Relaxed structures: CoPdSi4

Films of CoPdSi4 with (11-20) faces were cut to different thicknesses. Each has the bulk's composition, and bare surfaces. Indices refer to the conventional cell of the ordered crystal (R-3m). On the cubic axes of the simpler crystal in which Co and Pd aren't told apart, (11-20) is of the type {110}. The in-plane lattice was held at the bulk's, and all atoms relaxed.

The (11-20) surface of CoPdSi4 (R-3m), 3.9 Å film, relaxed in r2SCAN (VASP):
12
Lattice="6.9045 0.0123 0 -2.1664 6.3203 0 0 0 14.9307" pbc="T T F"
Pd 3.452 0.006 6.33
Co -1.083 3.16 6.491
Si 5.889 0.811 6.59
Si 3.522 2.525 6.561
Si 1.216 3.808 6.561
Si -1.151 5.522 6.59
Si -0.068 2.361 8.34
Si 4.806 3.971 8.34
Co 0 0 8.44
Si 2.3 0.648 8.37
Si 2.438 5.685 8.37
Pd 2.369 3.166 8.6

The (11-20) surface of CoPdSi4 (R-3m), 3.9 Å film, relaxed in PBEsol (Quantum ESPRESSO):
12
Lattice="6.8787 0.002 0 -2.1678 6.3244 0 0 0 14.9307" pbc="T T F"
Pd 3.439 0.001 6.338
Co -1.084 3.162 6.512
Si 5.852 0.817 6.581
Si 3.521 2.507 6.562
Si 1.19 3.819 6.562
Si -1.141 5.509 6.581
Co 0 0 8.419
Si 2.274 0.657 8.369
Si -0.057 2.347 8.35
Si 4.768 3.98 8.35
Si 2.437 5.67 8.369
Pd 2.355 3.163 8.593

The (11-20) surface of CoPdSi4 (R-3m), 5.8 Å film, relaxed in r2SCAN (VASP):
18
Lattice="6.9045 0.0123 0 -2.1664 6.3203 0 0 0 16.8614" pbc="T T F"
Pd 3.452 0.006 6.521
Si 3.705 2.442 6.456
Si 1.033 3.89 6.456
Si 5.816 0.865 6.588
Co -1.083 3.16 6.6
Si -1.078 5.468 6.588
Co 0 0 8.431
Si 2.146 0.722 8.431
Si -0.022 2.352 8.431
Pd 2.369 3.166 8.431
Si 4.76 3.98 8.431
Si 2.592 5.61 8.431
Pd 3.452 0.006 10.341
Si 5.816 0.865 10.273
Co -1.083 3.16 10.261
Si -1.078 5.468 10.273
Si 3.705 2.442 10.405
Si 1.033 3.89 10.405

The (11-20) surface of CoPdSi4 (R-3m), 5.8 Å film, relaxed in PBEsol (Quantum ESPRESSO):
18
Lattice="6.8787 0.002 0 -2.1678 6.3244 0 0 0 16.8614" pbc="T T F"
Pd 3.439 0.001 6.512
Si 3.669 2.443 6.452
Si 1.042 3.884 6.452
Si 5.797 0.857 6.579
Co -1.084 3.162 6.599
Si -1.086 5.47 6.579
Co 0 0 8.431
Si 2.153 0.722 8.431
Si -0.03 2.353 8.431
Pd 2.355 3.163 8.431
Si 4.741 3.973 8.431
Si 2.558 5.604 8.431
Pd 3.439 0.001 10.349
Si 5.797 0.857 10.283
Co -1.084 3.162 10.263
Si -1.086 5.47 10.283
Si 3.669 2.443 10.409
Si 1.042 3.884 10.409

The (11-20) surface of CoPdSi4 (R-3m), 7.7 Å film, relaxed in r2SCAN (VASP):
24
Lattice="6.9045 0.0123 0 -2.1664 6.3203 0 0 0 18.7921" pbc="T T F"
Pd 3.452 0.006 6.364
Si 3.505 2.558 6.433
Si 1.233 3.775 6.433
Si 5.932 0.801 6.508
Co -1.083 3.16 6.547
Si -1.194 5.532 6.508
Si 2.144 0.716 8.266
Si 2.594 5.617 8.266
Si -0.057 2.334 8.405
Si 4.795 3.999 8.405
Co 0 0 8.506
Pd 2.369 3.166 8.599
Pd 3.452 0.006 10.193
Co -1.083 3.16 10.286
Si 5.878 0.838 10.387
Si -1.14 5.494 10.387
Si 3.677 2.457 10.526
Si 1.061 3.876 10.526
Co 0 0 12.245
Si -0.111 2.372 12.284
Si 4.849 3.961 12.284
Si 2.316 0.615 12.359
Pd 2.369 3.166 12.428
Si 2.422 5.718 12.359

The (11-20) surface of CoPdSi4 (R-3m), 7.7 Å film, relaxed in PBEsol (Quantum ESPRESSO):
24
Lattice="6.8787 0.002 0 -2.1678 6.3244 0 0 0 18.7921" pbc="T T F"
Pd 3.439 0.001 6.358
Si 3.507 2.539 6.436
Si 1.204 3.788 6.436
Si 5.898 0.808 6.507
Si -1.187 5.519 6.507
Co -1.084 3.162 6.558
Si 2.151 0.719 8.274
Si 2.559 5.607 8.274
Si -0.058 2.337 8.413
Si 4.769 3.989 8.413
Co 0 0 8.492
Pd 2.355 3.163 8.581
Pd 3.439 0.001 10.211
Co -1.084 3.162 10.3
Si 5.853 0.827 10.379
Si -1.142 5.499 10.379
Si 3.643 2.445 10.518
Si 1.067 3.881 10.518
Co 0 0 12.234
Si -0.104 2.357 12.285
Si 4.814 3.97 12.285
Si 2.288 0.625 12.356
Pd 2.355 3.163 12.434
Si 2.423 5.701 12.356
